Relaxed structures from a DFT study of an adatom of F on free-standing monolayer phosphorene

They can include metastable forms and reference structures, such as a clean host or a free molecule. Learned potentials proposed many of the starting structures, and made any amorphous part.

A slab (FP256, charge +1), relaxed in r2SCAN+rVV10:
257
Lattice="26.3023 0 0 0 36.6953 0 0 0 18" pbc="T T F"
P 1.644 21.044 7.319
P 4.933 21.044 7.318
P 8.221 21.045 7.317
P 11.508 21.045 7.317
P 14.794 21.045 7.317
P 18.081 21.045 7.317
P 21.369 21.044 7.318
P 24.658 21.044 7.319
P 0 22.515 7.313
P 3.289 22.515 7.312
P 6.577 22.516 7.31
P 9.864 22.517 7.308
P 13.151 22.517 7.307
P 16.438 22.517 7.308
P 19.725 22.516 7.31
P 23.014 22.515 7.312
P 1.645 25.646 7.318
P 4.934 25.647 7.316
P 8.222 25.649 7.313
P 18.081 25.65 7.313
P 21.369 25.647 7.316
P 24.658 25.646 7.318
P 11.508 25.652 7.312
P 14.795 25.652 7.312
P 0 27.115 7.342
P 3.289 27.116 7.338
P 6.577 27.119 7.332
P 9.864 27.123 7.329
P 13.151 27.124 7.328
P 16.439 27.123 7.329
P 19.726 27.119 7.332
P 23.014 27.116 7.338
P 0 13.335 7.443
P 3.29 13.335 7.444
P 6.578 13.333 7.445
P 9.864 13.331 7.445
P 13.151 13.331 7.445
P 16.437 13.331 7.445
P 19.724 13.333 7.444
P 23.012 13.335 7.444
P 1.644 16.448 7.39
P 4.933 16.447 7.39
P 8.221 16.446 7.391
P 11.508 16.445 7.391
P 14.794 16.445 7.391
P 18.081 16.446 7.391
P 21.369 16.447 7.39
P 24.658 16.448 7.39
P 0 17.918 7.361
P 3.289 17.918 7.361
P 6.577 17.917 7.362
P 9.864 17.916 7.363
P 13.151 17.916 7.363
P 16.437 17.916 7.362
P 19.725 17.917 7.362
P 23.013 17.918 7.361
P 1.645 30.231 7.383
P 4.937 30.237 7.376
P 8.222 30.247 7.375
P 11.508 30.25 7.374
P 14.795 30.25 7.374
P 18.081 30.247 7.375
P 21.366 30.237 7.376
P 24.659 30.231 7.383
P 0 31.698 7.422
P 3.288 31.7 7.414
P 6.576 31.715 7.405
P 9.864 31.72 7.404
P 13.152 31.721 7.403
P 16.439 31.72 7.404
P 19.727 31.715 7.405
P 23.015 31.7 7.414
P 4.936 2.714 7.523
P 8.222 2.708 7.523
P 11.508 2.707 7.525
P 14.794 2.707 7.525
P 18.08 2.708 7.523
P 21.367 2.714 7.523
P 1.641 2.753 7.496
P 24.661 2.753 7.496
P 0 4.224 7.513
P 3.306 4.204 7.519
P 6.581 4.181 7.53
P 9.866 4.178 7.531
P 13.151 4.178 7.532
P 16.437 4.178 7.531
P 19.722 4.18 7.53
P 22.997 4.204 7.519
P 1.646 7.299 7.534
P 4.934 7.29 7.529
P 8.22 7.282 7.527
P 11.507 7.279 7.526
P 14.795 7.279 7.526
P 18.082 7.282 7.527
P 21.369 7.29 7.529
P 24.656 7.299 7.534
P 9.865 8.75 7.51
P 13.151 8.749 7.51
P 16.437 8.75 7.51
P 0 8.765 7.508
P 3.293 8.763 7.511
P 6.58 8.755 7.512
P 19.722 8.756 7.511
P 23.009 8.763 7.511
P 1.645 11.867 7.475
P 4.933 11.865 7.474
P 8.22 11.862 7.472
P 11.507 11.861 7.47
P 14.794 11.861 7.47
P 18.081 11.862 7.471
P 21.369 11.865 7.473
P 24.657 11.867 7.475
P 1.676 34.797 7.484
P 4.939 34.826 7.46
P 8.223 34.832 7.458
P 11.509 34.833 7.459
P 14.795 34.833 7.459
P 18.08 34.832 7.459
P 21.364 34.826 7.461
P 24.627 34.797 7.484
P 0 36.214 7.476
P 3.294 36.298 7.474
P 6.579 36.302 7.485
P 9.865 36.305 7.485
P 13.152 36.305 7.486
P 16.438 36.305 7.485
P 19.725 36.302 7.485
P 23.009 36.298 7.475
P 0 0.619 9.384
P 0 18.774 9.437
P 3.289 18.774 9.437
P 6.577 18.774 9.438
P 9.864 18.775 9.438
P 13.151 18.775 9.438
P 16.438 18.775 9.438
P 19.725 18.774 9.438
P 23.013 18.774 9.437
P 1.644 20.242 9.417
P 4.933 20.243 9.417
P 8.221 20.244 9.417
P 11.508 20.244 9.417
P 14.794 20.244 9.417
P 18.081 20.244 9.417
P 21.369 20.243 9.417
P 24.658 20.242 9.417
P 0 23.341 9.402
P 3.29 23.341 9.401
P 6.579 23.343 9.398
P 9.865 23.345 9.397
P 13.151 23.346 9.396
P 16.437 23.345 9.397
P 19.724 23.343 9.398
P 23.012 23.341 9.401
P 1.645 24.808 9.402
P 4.934 24.811 9.401
P 8.221 24.813 9.399
P 11.508 24.815 9.397
P 14.795 24.815 9.397
P 18.081 24.813 9.399
P 21.369 24.811 9.4
P 24.657 24.808 9.402
P 0 27.906 9.445
P 3.293 27.91 9.44
P 6.581 27.915 9.434
P 9.866 27.92 9.431
P 13.151 27.921 9.43
P 16.437 27.92 9.431
P 19.722 27.915 9.434
P 23.01 27.91 9.44
P 0 14.195 9.518
P 3.288 14.195 9.519
P 6.576 14.193 9.521
P 9.864 14.191 9.522
P 13.151 14.19 9.522
P 16.438 14.191 9.521
P 19.725 14.193 9.52
P 23.013 14.195 9.519
P 1.644 15.664 9.495
P 4.933 15.664 9.496
P 8.221 15.662 9.496
P 11.508 15.661 9.497
P 14.794 15.66 9.497
P 18.081 15.662 9.496
P 21.368 15.663 9.495
P 24.657 15.664 9.495
P 1.646 29.374 9.459
P 4.935 29.382 9.454
P 8.222 29.388 9.452
P 11.508 29.391 9.451
P 14.795 29.391 9.45
P 18.081 29.388 9.452
P 21.368 29.382 9.454
P 24.657 29.374 9.459
P 0.001 32.474 9.531
P 3.304 32.475 9.523
P 6.582 32.501 9.512
P 9.866 32.503 9.51
P 13.152 32.504 9.51
P 16.437 32.503 9.511
P 19.722 32.501 9.512
P 22.999 32.475 9.523
P 4.933 33.964 9.54
P 8.222 33.974 9.536
P 11.508 33.975 9.536
P 14.795 33.975 9.536
P 18.081 33.974 9.536
P 21.37 33.964 9.54
P 3.307 0.384 9.581
P 6.581 0.394 9.591
P 9.865 0.396 9.591
P 13.151 0.396 9.592
P 16.438 0.396 9.591
P 19.722 0.394 9.592
P 22.996 0.384 9.581
P 1.723 1.942 9.614
P 4.941 1.872 9.611
P 8.223 1.87 9.609
P 11.508 1.869 9.611
P 14.795 1.869 9.611
P 18.08 1.87 9.61
P 21.362 1.872 9.611
P 24.58 1.942 9.614
P 0 5.024 9.61
P 3.289 5.014 9.613
P 6.578 5 9.624
P 9.865 4.996 9.625
P 13.151 4.996 9.625
P 16.438 4.996 9.625
P 19.725 5 9.624
P 23.013 5.015 9.613
P 1.648 6.488 9.629
P 4.939 6.478 9.626
P 8.223 6.471 9.624
P 11.508 6.469 9.623
P 14.794 6.469 9.623
P 18.08 6.471 9.624
P 21.363 6.478 9.626
P 24.654 6.489 9.629
P 0 9.61 9.589
P 3.29 9.608 9.592
P 6.577 9.602 9.593
P 9.864 9.597 9.592
P 13.151 9.596 9.591
P 16.438 9.598 9.591
P 19.725 9.602 9.593
P 23.012 9.608 9.592
P 1.645 11.078 9.578
P 4.936 11.076 9.577
P 8.223 11.071 9.575
P 11.508 11.068 9.573
P 14.794 11.068 9.573
P 18.079 11.071 9.575
P 21.366 11.076 9.577
P 24.657 11.078 9.578
P 1.656 33.934 9.558
P 24.647 33.934 9.559
F 0 36.435 10.693

A slab (FP144, net moment 1 μB), relaxed in rev-vdW-DF2:
145
Lattice="19.8523 0 0 0 27.2467 0 0 0 18" pbc="T T F"
P 0 26.84 6.934
P 1.648 25.388 6.995
P 4.963 25.384 7.049
P 14.889 25.384 7.047
P 18.205 25.388 6.994
P 4.965 2.654 7.14
P 8.271 2.672 7.118
P 11.581 2.672 7.117
P 14.888 2.654 7.139
P 6.61 4.159 7.149
P 9.926 4.166 7.14
P 13.243 4.159 7.148
P 0 13.224 7.145
P 3.307 13.225 7.145
P 6.616 13.226 7.143
P 9.926 13.226 7.142
P 13.236 13.226 7.142
P 16.545 13.225 7.144
P 1.653 16.285 7.119
P 4.96 16.282 7.12
P 8.27 16.281 7.118
P 11.582 16.281 7.118
P 14.893 16.282 7.118
P 18.2 16.285 7.119
P 0 17.778 7.113
P 3.307 17.777 7.11
P 6.615 17.775 7.107
P 9.926 17.774 7.105
P 13.238 17.775 7.106
P 16.546 17.777 7.109
P 1.649 20.847 7.083
P 4.951 20.833 7.087
P 8.267 20.819 7.075
P 11.585 20.819 7.074
P 14.901 20.833 7.085
P 18.204 20.847 7.082
P 0 22.339 7.084
P 3.305 22.334 7.077
P 6.614 22.317 7.066
P 9.926 22.31 7.061
P 13.238 22.317 7.065
P 16.548 22.334 7.075
P 8.273 25.368 7.057
P 11.579 25.368 7.056
P 3.309 26.882 7.058
P 6.626 26.869 7.069
P 9.926 26.863 7.068
P 13.227 26.869 7.068
P 16.544 26.882 7.056
P 1.638 2.604 7.205
P 18.214 2.604 7.204
P 0 4.107 7.187
P 3.288 4.118 7.179
P 16.564 4.118 7.178
P 1.653 7.177 7.189
P 4.959 7.185 7.171
P 8.27 7.193 7.165
P 11.582 7.193 7.164
P 14.893 7.185 7.17
P 18.199 7.177 7.189
P 0 8.669 7.178
P 3.303 8.675 7.175
P 6.612 8.682 7.166
P 9.926 8.686 7.163
P 13.24 8.682 7.165
P 16.55 8.675 7.174
P 1.654 11.732 7.156
P 4.961 11.732 7.154
P 8.271 11.733 7.152
P 11.581 11.733 7.151
P 14.891 11.732 7.153
P 18.199 11.732 7.155
P 1.643 24.65 9.146
P 18.209 24.65 9.145
P 3.325 0.335 9.215
P 16.527 0.335 9.213
P 6.634 0.357 9.208
P 9.926 0.368 9.203
P 13.219 0.357 9.207
P 4.972 1.835 9.247
P 14.88 1.835 9.245
P 8.276 1.86 9.228
P 11.577 1.86 9.228
P 1.654 15.517 9.249
P 4.962 15.517 9.25
P 8.271 15.517 9.248
P 11.581 15.517 9.248
P 14.89 15.517 9.249
P 18.198 15.517 9.249
P 0 18.58 9.231
P 3.304 18.578 9.228
P 6.615 18.573 9.225
P 9.926 18.571 9.222
P 13.238 18.573 9.223
P 16.548 18.578 9.227
P 1.652 20.071 9.214
P 4.961 20.068 9.216
P 8.271 20.064 9.207
P 11.582 20.064 9.207
P 14.892 20.069 9.215
P 18.2 20.071 9.214
P 3.291 23.146 9.196
P 6.611 23.106 9.185
P 9.926 23.094 9.182
P 13.241 23.106 9.183
P 16.561 23.146 9.194
P 0 23.161 9.209
P 4.968 24.612 9.175
P 8.274 24.589 9.181
P 11.579 24.589 9.18
P 14.884 24.612 9.173
P 1.689 1.844 9.332
P 18.163 1.844 9.331
P 0 4.9 9.305
P 3.313 4.903 9.302
P 6.619 4.912 9.281
P 9.926 4.915 9.274
P 13.233 4.912 9.28
P 16.539 4.903 9.301
P 1.655 6.394 9.313
P 4.962 6.403 9.293
P 8.272 6.409 9.287
P 11.581 6.409 9.287
P 14.89 6.403 9.292
P 18.197 6.394 9.312
P 0 9.469 9.295
P 3.308 9.469 9.294
P 6.616 9.469 9.288
P 9.926 9.469 9.286
P 13.236 9.469 9.287
P 16.544 9.469 9.293
P 1.654 10.962 9.285
P 4.962 10.964 9.283
P 8.271 10.963 9.28
P 11.582 10.963 9.28
P 14.89 10.964 9.282
P 18.198 10.962 9.284
P 0 14.025 9.263
P 3.308 14.024 9.263
P 6.617 14.023 9.261
P 9.926 14.023 9.26
P 13.236 14.023 9.26
P 16.545 14.024 9.262
P 0 0.342 9.396
F -0.001 0.251 11.066

A slab (FP256, net moment 1 μB), relaxed in r2SCAN+rVV10:
257
Lattice="26.3023 0 0 0 36.6953 0 0 0 18" pbc="T T F"
P 1.64 34.841 7.013
P 24.662 34.84 7.014
P 0 36.281 7.001
P 11.507 2.734 7.147
P 14.795 2.734 7.147
P 1.64 30.233 7.102
P 4.924 30.226 7.104
P 8.215 30.216 7.096
P 11.506 30.212 7.094
P 14.796 30.212 7.094
P 18.087 30.216 7.097
P 21.379 30.226 7.105
P 24.662 30.233 7.103
P 0 31.705 7.088
P 3.284 31.701 7.084
P 6.573 31.69 7.077
P 9.862 31.684 7.074
P 13.151 31.683 7.074
P 16.44 31.684 7.075
P 19.729 31.691 7.079
P 23.018 31.702 7.085
P 4.932 34.838 7.059
P 8.223 34.823 7.065
P 11.509 34.821 7.068
P 14.794 34.821 7.068
P 18.08 34.822 7.066
P 21.37 34.837 7.06
P 3.288 36.313 7.078
P 6.584 36.3 7.083
P 9.867 36.294 7.082
P 13.151 36.293 7.082
P 16.436 36.294 7.082
P 19.718 36.3 7.084
P 23.014 36.312 7.079
P 1.631 2.678 7.226
P 4.934 2.715 7.178
P 8.219 2.73 7.156
P 18.084 2.73 7.156
P 21.369 2.715 7.178
P 24.671 2.678 7.226
P 0 4.158 7.238
P 3.274 4.164 7.231
P 6.569 4.194 7.204
P 9.861 4.202 7.192
P 13.151 4.204 7.187
P 16.441 4.202 7.191
P 19.733 4.194 7.204
P 23.029 4.164 7.23
P 1.643 25.624 7.204
P 4.929 25.622 7.204
P 8.216 25.62 7.202
P 11.506 25.617 7.2
P 14.796 25.617 7.2
P 18.086 25.62 7.201
P 21.374 25.622 7.204
P 24.66 25.624 7.204
P 0 27.094 7.171
P 3.286 27.094 7.169
P 6.573 27.091 7.166
P 9.862 27.088 7.163
P 13.151 27.086 7.162
P 16.44 27.088 7.163
P 19.729 27.091 7.166
P 23.016 27.094 7.169
P 1.643 7.295 7.299
P 4.929 7.302 7.285
P 8.218 7.309 7.279
P 11.507 7.313 7.274
P 14.796 7.313 7.274
P 18.085 7.309 7.278
P 21.373 7.302 7.285
P 24.659 7.295 7.299
P 0 8.764 7.323
P 3.283 8.768 7.32
P 6.571 8.775 7.313
P 9.861 8.78 7.31
P 13.151 8.782 7.308
P 16.442 8.78 7.31
P 19.731 8.775 7.313
P 23.019 8.768 7.32
P 1.644 21.034 7.318
P 4.931 21.033 7.317
P 8.218 21.033 7.316
P 11.507 21.033 7.315
P 14.796 21.033 7.315
P 18.084 21.033 7.316
P 21.372 21.033 7.317
P 24.659 21.033 7.318
P 0 22.503 7.285
P 3.287 22.503 7.284
P 6.575 22.502 7.283
P 9.863 22.502 7.282
P 13.151 22.502 7.281
P 16.44 22.502 7.282
P 19.728 22.502 7.283
P 23.015 22.502 7.284
P 1.643 11.882 7.37
P 4.93 11.883 7.367
P 8.218 11.884 7.363
P 11.507 11.885 7.362
P 14.796 11.885 7.362
P 18.084 11.884 7.365
P 21.372 11.883 7.368
P 24.659 11.882 7.37
P 0 13.351 7.383
P 3.286 13.351 7.381
P 6.574 13.352 7.378
P 9.862 13.353 7.375
P 13.151 13.353 7.375
P 16.44 13.353 7.377
P 19.729 13.352 7.379
P 23.016 13.352 7.382
P 1.643 16.457 7.383
P 4.931 16.457 7.381
P 8.219 16.458 7.378
P 11.507 16.458 7.377
P 14.796 16.458 7.378
P 18.084 16.457 7.38
P 21.371 16.457 7.382
P 24.659 16.457 7.383
P 0 17.926 7.371
P 3.287 17.926 7.37
P 6.575 17.926 7.368
P 9.863 17.927 7.366
P 13.151 17.927 7.366
P 16.44 17.926 7.367
P 19.728 17.926 7.369
P 23.015 17.926 7.37
P 1.635 34.04 9.123
P 4.934 34.011 9.147
P 21.368 34.011 9.149
P 24.668 34.04 9.123
P 3.306 0.359 9.202
P 6.594 0.376 9.193
P 9.87 0.388 9.186
P 13.151 0.39 9.185
P 16.432 0.388 9.187
P 19.709 0.376 9.194
P 22.997 0.359 9.203
P 4.945 1.833 9.243
P 21.358 1.833 9.243
P 8.227 1.853 9.224
P 11.51 1.858 9.216
P 14.792 1.858 9.216
P 18.075 1.854 9.224
P 0 27.97 9.24
P 3.285 27.969 9.239
P 6.573 27.965 9.236
P 9.862 27.961 9.233
P 13.151 27.959 9.231
P 16.441 27.961 9.233
P 19.73 27.964 9.236
P 23.017 27.968 9.239
P 1.643 29.439 9.207
P 4.93 29.436 9.208
P 8.219 29.431 9.202
P 11.507 29.428 9.2
P 14.795 29.428 9.2
P 18.084 29.431 9.202
P 21.372 29.436 9.208
P 24.66 29.439 9.207
P 6.571 32.534 9.158
P 9.862 32.523 9.158
P 13.151 32.521 9.158
P 16.44 32.523 9.159
P 19.732 32.534 9.16
P 0 32.571 9.172
P 3.274 32.561 9.163
P 23.029 32.561 9.165
P 8.222 33.994 9.154
P 11.508 33.99 9.155
P 14.794 33.99 9.155
P 18.081 33.994 9.155
P 1.687 1.853 9.311
P 24.616 1.853 9.311
P 0 4.955 9.337
P 3.292 4.957 9.333
P 6.578 4.963 9.315
P 9.865 4.967 9.305
P 13.151 4.968 9.301
P 16.437 4.967 9.305
P 19.724 4.963 9.315
P 23.011 4.957 9.333
P 8.221 6.435 9.348
P 11.508 6.437 9.343
P 14.794 6.437 9.343
P 18.082 6.435 9.348
P 13.151 23.378 9.35
P 16.44 23.378 9.35
P 1.644 24.849 9.315
P 4.931 24.849 9.314
P 8.219 24.849 9.313
P 11.507 24.848 9.311
P 14.795 24.848 9.311
P 18.084 24.849 9.312
P 21.371 24.849 9.314
P 24.659 24.849 9.314
P 0 0.389 9.362
P 1.645 6.425 9.37
P 4.932 6.43 9.355
P 21.37 6.43 9.354
P 24.657 6.425 9.369
P 0 9.558 9.425
P 3.288 9.559 9.424
P 6.575 9.56 9.419
P 9.863 9.562 9.416
P 13.151 9.563 9.415
P 16.439 9.561 9.417
P 19.727 9.56 9.419
P 23.014 9.559 9.424
P 1.644 11.029 9.448
P 4.931 11.031 9.445
P 8.218 11.032 9.442
P 11.507 11.033 9.441
P 14.795 11.033 9.441
P 18.084 11.031 9.443
P 21.371 11.03 9.446
P 24.659 11.029 9.449
P 0 18.779 9.449
P 3.288 18.778 9.448
P 6.575 18.778 9.447
P 9.863 18.778 9.445
P 13.151 18.778 9.445
P 16.439 18.778 9.446
P 19.727 18.778 9.447
P 23.015 18.778 9.449
P 1.644 20.249 9.424
P 4.932 20.249 9.423
P 8.219 20.249 9.422
P 11.507 20.249 9.421
P 14.795 20.249 9.421
P 18.083 20.249 9.422
P 21.371 20.249 9.423
P 24.658 20.249 9.424
P 0 23.38 9.353
P 3.287 23.379 9.353
P 6.575 23.379 9.351
P 9.863 23.378 9.35
P 19.728 23.379 9.351
P 23.015 23.379 9.352
P 0 14.168 9.476
P 3.288 14.168 9.474
P 6.576 14.168 9.471
P 9.863 14.168 9.469
P 13.151 14.168 9.469
P 16.439 14.168 9.47
P 19.727 14.168 9.473
P 23.015 14.168 9.475
P 1.644 15.64 9.476
P 4.932 15.64 9.473
P 8.219 15.64 9.471
P 11.507 15.64 9.469
P 14.795 15.64 9.47
P 18.083 15.64 9.473
P 21.371 15.64 9.475
P 24.659 15.64 9.476
F 0 0.247 10.999

A slab (FP144, charge -1), relaxed in rev-vdW-DF2:
145
Lattice="19.8523 0 0 0 27.2467 0 0 0 18" pbc="T T F"
P 0 26.895 6.874
P 4.965 2.63 7.041
P 14.887 2.63 7.042
P 8.271 2.654 7.016
P 11.581 2.654 7.016
P 3.284 4.086 7.046
P 6.607 4.136 7.022
P 9.926 4.146 7.013
P 13.245 4.136 7.023
P 16.567 4.086 7.047
P 1.651 7.16 7.009
P 4.959 7.175 6.991
P 8.27 7.188 6.984
P 11.582 7.188 6.984
P 14.893 7.175 6.992
P 18.201 7.16 7.01
P 0 8.656 6.99
P 3.299 8.661 6.984
P 6.61 8.676 6.974
P 9.926 8.681 6.972
P 13.242 8.676 6.975
P 16.553 8.662 6.985
P 1.651 11.737 6.969
P 4.957 11.739 6.961
P 8.269 11.741 6.956
P 11.583 11.741 6.957
P 14.895 11.739 6.962
P 18.201 11.737 6.969
P 0 13.233 6.957
P 3.303 13.233 6.956
P 6.612 13.234 6.954
P 9.926 13.234 6.953
P 13.24 13.234 6.955
P 16.549 13.233 6.957
P 1.649 16.302 6.976
P 4.953 16.3 6.968
P 8.267 16.297 6.962
P 11.585 16.297 6.962
P 14.899 16.3 6.969
P 18.203 16.302 6.976
P 0 17.798 6.959
P 3.301 17.796 6.964
P 6.611 17.79 6.967
P 9.926 17.786 6.967
P 13.242 17.79 6.968
P 16.551 17.796 6.965
P 4.942 20.85 6.997
P 8.266 20.832 6.985
P 11.587 20.832 6.986
P 1.64 20.862 7.002
P 14.91 20.85 6.998
P 18.211 20.862 7.003
P 6.61 22.327 6.995
P 9.926 22.319 6.991
P 13.242 22.327 6.996
P 0 22.363 6.965
P 3.294 22.351 6.982
P 16.558 22.352 6.983
P 1.609 25.399 7.006
P 4.951 25.374 7.016
P 8.269 25.36 7.008
P 11.583 25.36 7.009
P 14.901 25.374 7.017
P 18.243 25.399 7.006
P 9.926 26.849 7.013
P 3.29 26.862 7.025
P 6.617 26.854 7.018
P 13.235 26.854 7.019
P 16.561 26.862 7.025
P 1.643 2.554 7.121
P 18.209 2.554 7.122
P 0 4.052 7.062
P 6.633 0.373 9.145
P 9.926 0.382 9.136
P 13.219 0.373 9.146
P 8.275 1.872 9.138
P 11.576 1.872 9.138
P 6.62 4.932 9.138
P 9.926 4.938 9.131
P 13.232 4.932 9.139
P 1.652 6.395 9.14
P 4.958 6.416 9.121
P 8.27 6.429 9.115
P 11.582 6.429 9.116
P 14.894 6.416 9.122
P 18.2 6.394 9.141
P 0 9.466 9.104
P 3.307 9.468 9.099
P 6.615 9.472 9.092
P 9.926 9.475 9.09
P 13.237 9.473 9.093
P 16.545 9.468 9.1
P 1.653 10.96 9.097
P 4.959 10.963 9.087
P 8.27 10.966 9.082
P 11.582 10.966 9.082
P 14.893 10.963 9.088
P 18.199 10.96 9.097
P 0 14.017 9.084
P 3.305 14.017 9.082
P 6.614 14.016 9.078
P 9.926 14.016 9.076
P 13.238 14.016 9.079
P 16.547 14.017 9.083
P 1.652 15.511 9.102
P 4.959 15.509 9.09
P 8.27 15.507 9.082
P 11.582 15.507 9.082
P 14.893 15.509 9.091
P 18.2 15.511 9.102
P 0 18.571 9.097
P 3.297 18.568 9.097
P 6.608 18.56 9.094
P 9.926 18.553 9.094
P 13.244 18.56 9.095
P 16.555 18.568 9.098
P 8.269 20.045 9.105
P 11.582 20.045 9.105
P 1.649 20.066 9.136
P 4.955 20.056 9.116
P 14.897 20.056 9.117
P 18.203 20.066 9.137
P 0 23.133 9.129
P 3.277 23.127 9.118
P 6.608 23.09 9.121
P 9.926 23.083 9.118
P 13.243 23.091 9.122
P 16.575 23.127 9.119
P 4.957 24.589 9.133
P 8.271 24.575 9.128
P 11.581 24.575 9.129
P 14.895 24.589 9.134
P 3.323 0.352 9.164
P 16.529 0.352 9.165
P 4.973 1.85 9.162
P 14.879 1.85 9.163
P 0 4.896 9.161
P 3.314 4.91 9.153
P 16.538 4.91 9.154
P 1.635 24.633 9.176
P 18.217 24.633 9.177
P 1.679 1.848 9.254
P 18.173 1.848 9.255
P 0 0.324 9.418
F 0 0.499 11.126
